Relaxed structures from a DFT study of the aqueous equilibrium [Pd(OH)5(H2O)]⁻ ⇌ [Pd(OH)6]²⁻ + H⁺

They can include metastable forms and fragments. Learned potentials proposed many of the starting structures.

A dissolved species (6 H, 6 O and 1 Pd atoms, charge -2, singlet), relaxed in B3LYP-D4 in a continuum of water:
13
pbc="F F F"
Pd 0 0 0
O 0.004 -1.837 -0.815
O 0.064 1.799 0.893
O 1.998 -0.143 0.147
O -1.991 0.102 -0.251
O 0.2 0.887 -1.792
O -0.278 -0.808 1.819
H -2.345 -0.193 0.602
H -0.228 -1.764 1.656
H 1.154 0.849 -1.962
H 2.251 0.649 0.648
H -0.916 -1.966 -1.095
H 0.088 2.423 0.15

A dissolved species (6 H, 6 O and 1 Pd atoms, charge -2, singlet), relaxed in B3LYP-D4 in a continuum of water:
13
pbc="F F F"
Pd 0 0 0
O 0.614 1.913 0.062
O 0.522 -0.221 1.928
O -1.841 0.566 0.572
O 1.841 -0.565 -0.573
O -0.615 -1.912 -0.062
O -0.522 0.222 -1.928
H -0.901 -0.641 -2.16
H 1.538 1.863 -0.233
H -1.79 0.554 1.542
H 1.79 -0.555 -1.542
H 0.902 0.641 2.16
H -1.537 -1.863 0.236

A dissolved species (6 H, 6 O and 1 Pd atoms, charge -2, singlet), relaxed in B3LYP-D4 in a continuum of water:
13
pbc="F F F"
Pd 0 0 0
O 1.68 0.212 1.083
O -0.448 -1.674 1.018
O 0.448 1.674 -1.018
O 1.003 -1.099 -1.351
O -1.68 -0.212 -1.082
O -1.003 1.099 1.351
H 1.388 0.718 1.857
H -1.31 -1.935 0.658
H 1.311 1.934 -0.658
H 0.936 -2.001 -1
H -1.388 -0.719 -1.857
H -0.937 2.001 0.999

A dissolved species (6 H, 6 O and 1 Pd atoms, charge -2, singlet), relaxed in B3LYP-D4 in a continuum of water:
13
pbc="F F F"
Pd 0.054 -0.001 0.183
O 1.618 0.706 1.233
O 0.842 0.7 -1.525
O -0.891 1.751 0.465
O 1.045 -1.73 -0.08
O -0.744 -0.707 1.89
O -1.528 -0.726 -0.819
H 0.397 -2.297 -0.529
H 1.396 -0.032 -1.838
H -1.28 0.034 2.213
H -1.339 -0.499 -1.743
H -1.727 1.641 -0.015
H 2.156 1.158 0.564

A dissolved species (6 H, 6 O and 1 Pd atoms, charge -2, singlet), relaxed in B3LYP-D4 in a continuum of water:
13
pbc="F F F"
Pd 0.125 0.053 -0.002
O -0.372 1.527 1.269
O -0.351 1.164 -1.611
O 1.982 0.823 -0.064
O 0.707 -1.442 -1.212
O -1.769 -0.613 0.05
O 0.605 -1.123 1.554
H -1.3 1.012 -1.74
H 0.473 -1.126 -2.099
H -1.755 -1.312 0.722
H 2.477 0.183 -0.601
H 0.501 -0.541 2.323
H -1.323 1.395 1.412

A dissolved species with 12 outer waters (30 H, 18 O and 1 Pd atoms, charge -2, singlet), relaxed in B3LYP-D4 in a continuum of water:
49
pbc="F F F"
Pd -0.077 0.536 0.175
O -0.548 -1.403 -0.113
O 0.429 2.435 0.545
O 1.855 -0.031 0.171
O -2.016 1.065 0.121
O 0 0.838 -1.807
O -0.185 0.295 2.171
H -2.239 1.392 1.013
H -0.399 -0.642 2.309
H 0.812 0.397 -2.123
H 2.36 0.751 0.463
H -1.503 -1.428 -0.317
H 0.234 2.934 -0.27
O 2.916 2.427 1.535
H 2.007 2.554 1.149
H 2.738 1.912 2.351
O 2.467 -0.732 -2.349
H 1.879 -1.514 -2.425
H 2.37 -0.48 -1.393
O 0.547 -2.763 -2.101
H 0.109 -2.208 -1.384
H -0.128 -2.873 -2.788
O -0.286 3.472 -2.203
H -1.263 3.437 -2.14
H -0.06 2.505 -2.165
O 2.662 -1.695 2.125
H 2.366 -1.126 1.361
H 2.591 -1.077 2.878
O -3.347 -0.999 -0.949
H -2.993 -0.211 -0.458
H -3.057 -0.806 -1.865
O 2.028 0.697 3.598
H 1.172 0.574 3.093
H 1.772 0.981 4.487
O -2.132 0.127 -3.24
H -1.845 -0.189 -4.109
H -1.293 0.335 -2.734
O -2.992 2.569 -1.896
H -2.894 1.901 -2.6
H -2.637 2.085 -1.103
O 0.29 -3.128 1.791
H 1.143 -2.698 2.031
H -0.09 -2.504 1.117
O -2.237 1.79 2.978
H -1.905 2.694 3.074
H -1.429 1.24 2.776
O 1.072 -4.863 -0.283
H 0.822 -4.342 0.515
H 0.915 -4.227 -1.014

A dissolved species with 12 outer waters (30 H, 18 O and 1 Pd atoms, charge -2, singlet), relaxed in B3LYP-D4 in a continuum of water:
49
pbc="F F F"
Pd 0.486 -0.086 0.103
O 0.53 -1.839 -0.879
O 0.513 1.647 1.127
O 2.489 -0.14 0.063
O -1.533 -0.077 0.072
O 0.417 0.915 -1.641
O 0.488 -1.029 1.878
H -1.814 -0.387 0.954
H 0.679 -1.97 1.693
H 1.332 0.968 -1.975
H 2.788 0.469 0.765
H -0.366 -1.975 -1.243
H 0.348 2.347 0.469
O -0.514 3.401 -1.15
H -1.36 3.169 -0.707
H -0.16 2.517 -1.432
O -1.925 -0.64 3.007
H -1.885 0.337 3.092
H -1.015 -0.867 2.679
O -4.865 -2.481 -2.179
H -5.399 -1.675 -2.129
H -3.931 -2.171 -2.069
O 2.165 -0.36 3.844
H 2.813 -1.078 3.902
H 1.557 -0.623 3.094
O -1.489 2.137 2.81
H -0.697 1.951 2.225
H -1.16 2.692 3.532
O -2.745 2.33 0.212
H -2.311 1.441 0.09
H -2.531 2.534 1.142
O 2.931 1.844 2.291
H 2.03 1.899 1.874
H 2.816 1.117 2.942
O 2.215 -1.95 -3.022
H 1.595 -1.908 -2.25
H 2.697 -1.102 -2.968
O -2.26 -1.721 -1.88
H -2.105 -1.114 -1.102
H -1.935 -1.182 -2.64
O 3.234 0.616 -2.324
H 3.077 0.369 -1.36
H 3.975 1.24 -2.332
O -1.043 0.004 -3.673
H -0.494 0.354 -2.912
H -1.616 0.742 -3.931
O 1.064 -3.726 0.895
H 0.89 -3.085 0.146
H 2.025 -3.852 0.897

A dissolved species with 12 outer waters (30 H, 18 O and 1 Pd atoms, charge -2, singlet), relaxed in B3LYP-D4 in a continuum of water:
49
pbc="F F F"
Pd 0.217 0.128 0.081
O 0.157 -1.645 -0.86
O 0.319 1.903 1.022
O 2.218 -0.068 0.127
O -1.786 0.306 -0.013
O 0.313 1.113 -1.654
O 0.083 -0.787 1.874
H -2.105 0.187 0.904
H 0.305 -1.725 1.73
H 1.184 0.909 -2.041
H 2.538 0.591 0.775
H -0.77 -1.779 -1.148
H 0.144 2.553 0.323
O 1.222 0.377 4.015
H 0.575 1.1 4.119
H 0.867 -0.111 3.222
O 1.668 -2.125 -2.998
H 2.158 -2.933 -2.789
H 1.102 -1.948 -2.19
O 0.855 -3.522 0.936
H 1.798 -3.262 1.03
H 0.544 -2.922 0.206
O 3.094 0.212 -2.401
H 2.708 -0.623 -2.747
H 2.894 0.15 -1.43
O -2.986 2.492 -0.946
H -3.933 2.313 -0.852
H -2.53 1.693 -0.551
O -0.925 2.257 3.359
H -0.507 2.194 2.454
H -1.176 3.185 3.472
O -2.655 -1.747 -1.506
H -2.733 -1.404 -2.425
H -2.455 -0.946 -0.952
O 2.737 1.962 2.193
H 1.872 2.118 1.73
H 2.447 1.406 2.948
O -2.323 -0.142 2.848
H -2.067 0.758 3.139
H -1.448 -0.521 2.566
O -1.693 1.692 -3.299
H -2.297 2.064 -2.619
H -0.907 1.42 -2.745
O -2.749 -0.669 -4.09
H -2.388 0.225 -3.839
H -3.65 -0.497 -4.401
O 3.389 -2.323 0.942
H 2.938 -1.476 0.657
H 3.739 -2.133 1.825

A dissolved species with 12 outer waters (30 H, 18 O and 1 Pd atoms, charge -2, singlet), relaxed in B3LYP-D4 in a continuum of water:
49
pbc="F F F"
Pd -0.044 -0.007 -0.082
O 0.035 -1.86 -0.851
O -0.088 1.833 0.739
O 1.912 -0.165 0.361
O -1.987 0.131 -0.584
O 0.38 0.764 -1.89
O -0.516 -0.732 1.733
H -2.486 -0.049 0.235
H -0.333 -1.692 1.699
H 1.33 0.594 -2.041
H 2.097 0.514 1.038
H -0.747 -1.955 -1.428
H -0.032 2.458 -0.007
O -0.747 -0.183 -4.121
H -0.053 -0.687 -4.572
H -0.317 0.151 -3.282
O -2.44 -1.708 -2.488
H -1.922 -1.28 -3.205
H -2.408 -1.024 -1.767
O 2.361 -2.775 -1.865
H 1.474 -2.424 -1.582
H 2.811 -2.901 -1.008
O 0.27 -3.528 1.226
H 1.227 -3.366 1.358
H 0.097 -3.027 0.385
O -3.072 -0.061 2.235
H -2.963 0.914 2.215
H -2.139 -0.389 2.143
O -2.374 2.636 1.834
H -2.171 3.255 2.55
H -1.487 2.335 1.474
O -2.93 2.624 -1.015
H -2.58 1.694 -0.928
H -2.932 2.926 -0.088
O 2.026 1.996 2.388
H 1.242 2.075 1.783
H 1.697 1.372 3.073
O 0.781 0.025 3.935
H 0.103 0.367 4.537
H 0.283 -0.242 3.109
O 3.218 -0.044 -1.967
H 3.053 -0.986 -2.179
H 2.864 0.006 -1.039
O -0.332 3.361 -1.855
H -1.282 3.244 -1.632
H -0.015 2.428 -1.975
O 2.916 -2.552 0.99
H 2.554 -1.633 0.823
H 3.667 -2.435 1.589

A dissolved species with 12 outer waters (30 H, 18 O and 1 Pd atoms, charge -2, singlet), relaxed in B3LYP-D4 in a continuum of water:
49
pbc="F F F"
Pd 0 -0.124 0.197
O 0.227 -1.744 -0.977
O -0.156 1.469 1.411
O 1.968 0.142 -0.038
O -1.993 -0.427 0.335
O -0.388 1.052 -1.391
O 0.334 -1.253 1.827
H -2.155 -0.789 1.23
H 0.817 -2.044 1.521
H 0.471 1.22 -1.817
H 2.247 0.806 0.617
H -0.664 -2.107 -1.129
H -0.602 2.17 0.897
O -1.572 3.267 -0.457
H -2.432 2.847 -0.236
H -1.097 2.527 -0.921
O 2.264 2.037 2.286
H 2.44 2.985 2.366
H 1.318 1.956 1.965
O -3.735 1.585 0.147
H -4.268 1.398 -0.639
H -3.078 0.831 0.199
O 1.683 -3.467 0.423
H 1.178 -4.289 0.513
H 1.138 -2.895 -0.189
O -1.806 -0.074 -3.396
H -2.237 -0.831 -2.95
H -1.317 0.369 -2.651
O 5.045 1.007 -3.317
H 5.472 0.194 -3.011
H 4.097 0.912 -3.042
O 2.424 0.833 -2.573
H 1.945 0.112 -3.043
H 2.341 0.585 -1.609
O 1.507 -0.113 3.996
H 1.916 0.687 3.61
H 1.116 -0.563 3.201
O 0.846 -1.266 -3.553
H -0.01 -0.86 -3.798
H 0.691 -1.482 -2.592
O -1.128 1.124 3.911
H -0.882 1.29 2.962
H -0.298 0.739 4.257
O -2.021 -1.452 3.075
H -1.937 -0.57 3.497
H -1.123 -1.552 2.66
O -2.655 -2.094 -1.593
H -3.406 -2.665 -1.374
H -2.524 -1.486 -0.806

A dissolved species with 12 outer waters (30 H, 18 O and 1 Pd atoms, charge -2, singlet), relaxed in B3LYP-D4 in a continuum of water:
49
pbc="F F F"
Pd 0.068 -0.213 -0.034
O 0.382 -1.939 -0.985
O -0.226 1.516 0.973
O 2.037 0.205 -0.219
O -1.878 -0.663 0.063
O -0.339 0.689 -1.789
O 0.414 -1.108 1.727
H -2.043 -0.929 0.987
H 0.97 -1.899 1.557
H 0.516 0.773 -2.256
H 2.253 0.835 0.495
H -0.506 -2.221 -1.255
H -0.629 2.148 0.35
O 3.686 -1.85 -0.308
H 4.569 -1.556 -0.037
H 3.093 -1.04 -0.235
O -3.6 1.294 -0.487
H -2.947 0.573 -0.249
H -3.023 2.034 -0.768
O 2.408 0.737 -2.816
H 2.393 0.679 -1.824
H 2.415 -0.213 -3.063
O -1.394 1.431 3.355
H -1.018 1.503 2.428
H -1.955 2.211 3.475
O -1.941 -1.311 2.98
H -1.972 -0.366 3.238
H -1.034 -1.381 2.579
O 1.236 0.283 3.878
H 1.004 -0.256 3.073
H 0.415 0.788 4.029
O -1.497 2.973 -1.245
H -1.015 2.157 -1.581
H -1.274 3.696 -1.849
O 2.195 -3.339 1.447
H 2.825 -2.864 0.85
H 2.666 -3.426 2.289
O 2.313 -2.108 -2.831
H 1.522 -2.04 -2.226
H 3.045 -2.151 -2.186
O 2.163 2.194 1.962
H 1.256 2.095 1.566
H 2.093 1.604 2.741
O -1.929 -0.736 -3.486
H -1.351 -0.246 -2.848
H -2.836 -0.414 -3.293
O -4.515 0.228 -2.812
H -4.782 0.957 -3.391
H -4.232 0.664 -1.964
